Relaxed structures: Pbcm PbO(100) on F-43m BP(110)

3 cells of PbO(100) on 5 of BP(110), with [001] along [001]; the film is strained by −3.0% and −4.2% in the plane and +2.1% along its normal. The learned potential PET-MAD placed the film on the substrate, for up to three pairs of terminations. DFT then relaxed up to 6 Å on each side of the interface, with the rest of the substrate held and the rest of the film rigid, and the same atoms of each slab alone.

The interface (70 B, 48 O, 70 P and 48 Pb atoms), relaxed in r2SCAN+rVV10:
236
Lattice="0 4.527 0 -16.0052 0 0 0 0 60.48" pbc="T T F"
P -12.804 1.087 7.605
P -9.603 1.087 7.605
P -6.402 1.087 7.605
P -3.201 1.087 7.605
P 0 1.087 7.605
B -14.404 2.029 8.076
B -11.203 2.029 8.076
B -8.002 2.029 8.076
B -4.801 2.029 8.076
B -1.599 2.029 8.076
B -12.804 0.004 9.324
B -9.603 0.004 9.324
B -6.402 0.004 9.324
B -3.201 0.004 9.324
B 0 0.004 9.324
P -14.405 3.427 9.346
P -11.204 3.427 9.346
P -8.002 3.427 9.346
P -4.801 3.427 9.346
P -1.6 3.427 9.346
P -12.803 1.128 10.944
P -9.602 1.128 10.944
P -6.401 1.128 10.944
P -3.2 1.128 10.944
P 0.001 1.128 10.944
B -14.404 2.262 10.957
B -11.203 2.262 10.957
B -8.002 2.262 10.957
B -4.801 2.262 10.957
B -1.599 2.262 10.957
B -12.804 0 12.55
B -9.603 0 12.55
B -6.402 0 12.55
B -3.201 0 12.55
B 0 0 12.55
P -14.405 3.395 12.55
P -11.204 3.395 12.55
P -8.003 3.395 12.55
P -4.802 3.395 12.55
P -1.601 3.395 12.55
P -12.804 1.132 14.151
P -9.603 1.132 14.151
P -6.402 1.132 14.151
P -3.201 1.132 14.151
P 0 1.132 14.151
B -14.405 2.264 14.151
B -11.204 2.264 14.151
B -8.003 2.264 14.151
B -4.802 2.264 14.151
B -1.601 2.264 14.151
B -12.804 0 15.751
B -9.603 0 15.751
B -6.402 0 15.751
B -3.201 0 15.751
B 0 0 15.751
P -14.405 3.395 15.751
P -11.204 3.395 15.751
P -8.003 3.395 15.751
P -4.802 3.395 15.751
P -1.601 3.395 15.751
P -12.804 1.132 17.352
P -9.603 1.132 17.352
P -6.402 1.132 17.352
P -3.201 1.132 17.352
P 0 1.132 17.352
B -14.405 2.264 17.352
B -11.204 2.264 17.352
B -8.003 2.264 17.352
B -4.802 2.264 17.352
B -1.601 2.264 17.352
B -12.804 0 18.952
B -9.603 0 18.952
B -6.402 0 18.952
B -3.201 0 18.952
B 0 0 18.952
P -14.405 3.395 18.952
P -11.204 3.395 18.952
P -8.003 3.395 18.952
P -4.802 3.395 18.952
P -1.601 3.395 18.952
P -12.804 1.132 20.553
P -9.603 1.132 20.553
P -6.402 1.132 20.553
P -3.201 1.132 20.553
P 0 1.132 20.553
B -14.405 2.264 20.553
B -11.204 2.264 20.553
B -8.003 2.264 20.553
B -4.802 2.264 20.553
B -1.601 2.264 20.553
B -12.804 0 22.153
B -9.603 0 22.153
B -6.402 0 22.153
B -3.201 0 22.153
B 0 0 22.153
P -14.405 3.395 22.153
P -11.204 3.395 22.153
P -8.003 3.395 22.153
P -4.802 3.395 22.153
P -1.601 3.395 22.153
P -12.804 1.134 23.754
P -9.604 1.134 23.755
P -6.402 1.134 23.754
P -3.201 1.134 23.755
P 0 1.134 23.755
B -14.405 2.266 23.755
B -11.204 2.265 23.756
B -8.004 2.265 23.753
B -4.801 2.265 23.758
B -1.6 2.266 23.755
B -12.804 4.52 25.346
B -9.605 4.522 25.35
B -6.402 4.519 25.347
B -3.202 4.52 25.35
P -14.404 3.392 25.364
P -11.204 3.392 25.366
P -8.005 3.393 25.36
P -4.801 3.391 25.369
P -1.6 3.393 25.364
B 0.001 4.521 25.35
P -16.002 1.156 26.967
P -12.804 1.154 26.961
P -9.606 1.153 26.969
P -6.404 1.155 26.962
P -3.201 1.153 26.969
B -14.403 2.259 26.965
B -11.205 2.259 26.969
B -8.006 2.255 26.953
B -4.803 2.258 26.976
B -1.598 2.256 26.961
B -15.998 4.285 28.238
B -12.806 4.277 28.227
B -9.605 4.285 28.249
B -6.405 4.276 28.224
B -3.201 4.278 28.242
P -14.404 3.329 28.689
P -11.206 3.332 28.701
P -8.006 3.321 28.671
P -4.806 3.336 28.71
P -1.591 3.327 28.683
Pb -15.451 1.143 31.875
Pb -10.016 1.151 31.884
Pb -12.687 3.41 31.911
Pb -4.694 1.154 32.01
Pb -7.328 3.419 32.045
Pb -2.099 3.408 32.043
O -12.181 1.154 32.508
O -15.873 3.399 32.515
O -10.484 3.408 32.51
O -1.567 1.148 32.628
O -6.855 1.162 32.652
O -5.143 3.411 32.652
O -14.861 1.144 34.034
O -9.543 1.151 34.077
O -13.16 3.409 34.093
O -4.188 1.149 34.197
O -7.846 3.416 34.216
O -2.489 3.409 34.251
Pb -12.703 1.148 34.698
Pb -15.341 3.407 34.686
Pb -10.044 3.412 34.708
Pb -2.019 1.147 34.828
Pb -7.397 1.153 34.819
Pb -4.673 3.412 34.83
Pb -15.35 1.153 38.008
Pb -10.015 1.153 38.008
Pb -4.68 1.153 38.008
Pb -12.654 3.407 38.009
Pb -7.319 3.407 38.009
Pb -1.984 3.407 38.009
O -12.186 1.145 38.632
O -6.851 1.145 38.632
O -1.516 1.145 38.632
O -15.816 3.413 38.63
O -10.481 3.413 38.63
O -5.146 3.413 38.63
O -14.856 1.144 40.199
O -9.521 1.144 40.199
O -4.186 1.144 40.199
O -13.15 3.417 40.201
O -7.815 3.417 40.201
O -2.48 3.417 40.201
Pb -12.683 1.153 40.823
Pb -7.348 1.153 40.823
Pb -2.012 1.153 40.823
Pb -15.323 3.406 40.822
Pb -9.988 3.406 40.822
Pb -4.653 3.406 40.822
Pb -15.35 1.153 44.048
Pb -10.015 1.153 44.048
Pb -4.68 1.153 44.048
Pb -12.654 3.407 44.049
Pb -7.319 3.407 44.049
Pb -1.984 3.407 44.049
O -12.186 1.145 44.671
O -6.851 1.145 44.671
O -1.516 1.145 44.671
O -15.816 3.413 44.67
O -10.481 3.413 44.67
O -5.146 3.413 44.67
O -14.856 1.144 46.239
O -9.521 1.144 46.239
O -4.186 1.144 46.239
O -13.15 3.417 46.241
O -7.815 3.417 46.241
O -2.48 3.417 46.241
Pb -12.683 1.153 46.863
Pb -7.348 1.153 46.863
Pb -2.012 1.153 46.863
Pb -15.323 3.406 46.862
Pb -9.988 3.406 46.862
Pb -4.653 3.406 46.862
Pb -15.328 1.152 50.11
Pb -9.993 1.152 50.11
Pb -4.658 1.152 50.11
Pb -12.64 3.417 50.111
Pb -7.305 3.417 50.111
Pb -1.97 3.417 50.111
O -12.166 1.155 50.73
O -6.831 1.155 50.73
O -1.496 1.155 50.73
O -15.8 3.417 50.726
O -10.465 3.417 50.726
O -5.13 3.417 50.726
O -14.84 1.155 52.294
O -9.505 1.155 52.294
O -4.17 1.155 52.294
O -13.124 3.419 52.296
O -7.789 3.419 52.296
O -2.454 3.419 52.296
Pb -12.658 1.152 52.915
Pb -7.323 1.152 52.915
Pb -1.988 1.152 52.915
Pb -15.306 3.415 52.912
Pb -9.971 3.415 52.912
Pb -4.636 3.415 52.912

The strained slab of Pbcm PbO(100) alone (48 O and 48 Pb atoms), relaxed in r2SCAN+rVV10:
96
Lattice="0 4.527 0 -16.0052 0 0 0 0 34.56" pbc="T T F"
Pb -15.306 1.136 6.8
Pb -9.972 1.136 6.8
Pb -4.636 1.136 6.801
Pb -12.605 3.399 6.801
Pb -7.27 3.399 6.801
Pb -1.935 3.399 6.801
O -12.147 1.136 7.431
O -6.812 1.136 7.432
O -1.477 1.136 7.431
O -15.765 3.399 7.43
O -10.43 3.399 7.43
O -5.094 3.399 7.431
O -14.811 1.136 8.972
O -9.476 1.135 8.972
O -4.141 1.135 8.973
O -13.101 3.399 8.972
O -7.766 3.399 8.973
O -2.431 3.399 8.972
Pb -12.638 1.135 9.604
Pb -7.303 1.135 9.605
Pb -1.968 1.135 9.605
Pb -15.275 3.399 9.604
Pb -9.94 3.399 9.604
Pb -4.605 3.399 9.604
Pb -15.33 1.137 12.85
Pb -9.995 1.137 12.85
Pb -4.66 1.137 12.85
Pb -12.634 3.39 12.851
Pb -7.298 3.39 12.851
Pb -1.963 3.39 12.851
O -12.166 1.128 13.474
O -6.83 1.128 13.474
O -1.496 1.128 13.474
O -15.796 3.397 13.473
O -10.461 3.397 13.473
O -5.126 3.397 13.473
O -14.836 1.127 15.041
O -9.501 1.127 15.041
O -4.166 1.127 15.041
O -13.13 3.401 15.044
O -7.795 3.401 15.044
O -2.46 3.401 15.044
Pb -12.662 1.137 15.665
Pb -7.327 1.137 15.665
Pb -1.992 1.137 15.665
Pb -15.303 3.389 15.664
Pb -9.968 3.389 15.664
Pb -4.633 3.389 15.664
Pb -15.33 1.137 18.89
Pb -9.995 1.137 18.89
Pb -4.66 1.137 18.89
Pb -12.634 3.39 18.891
Pb -7.298 3.39 18.891
Pb -1.963 3.39 18.891
O -12.166 1.128 19.514
O -6.83 1.128 19.514
O -1.496 1.128 19.514
O -15.796 3.397 19.512
O -10.461 3.397 19.512
O -5.126 3.397 19.512
O -14.836 1.127 21.081
O -9.501 1.127 21.081
O -4.166 1.127 21.081
O -13.13 3.401 21.084
O -7.795 3.401 21.084
O -2.46 3.401 21.084
Pb -12.662 1.137 21.705
Pb -7.327 1.137 21.705
Pb -1.992 1.137 21.705
Pb -15.303 3.389 21.704
Pb -9.968 3.389 21.704
Pb -4.633 3.389 21.704
Pb -15.308 1.135 24.952
Pb -9.973 1.135 24.952
Pb -4.638 1.135 24.952
Pb -12.62 3.4 24.953
Pb -7.285 3.4 24.953
Pb -1.95 3.4 24.953
O -12.146 1.138 25.572
O -6.811 1.138 25.572
O -1.476 1.138 25.572
O -15.78 3.4 25.568
O -10.445 3.4 25.568
O -5.11 3.4 25.568
O -14.82 1.138 27.136
O -9.485 1.138 27.136
O -4.15 1.138 27.136
O -13.104 3.402 27.138
O -7.769 3.402 27.138
O -2.433 3.402 27.138
Pb -12.638 1.135 27.757
Pb -7.303 1.135 27.757
Pb -1.968 1.135 27.757
Pb -15.286 3.399 27.754
Pb -9.951 3.399 27.754
Pb -4.616 3.399 27.754
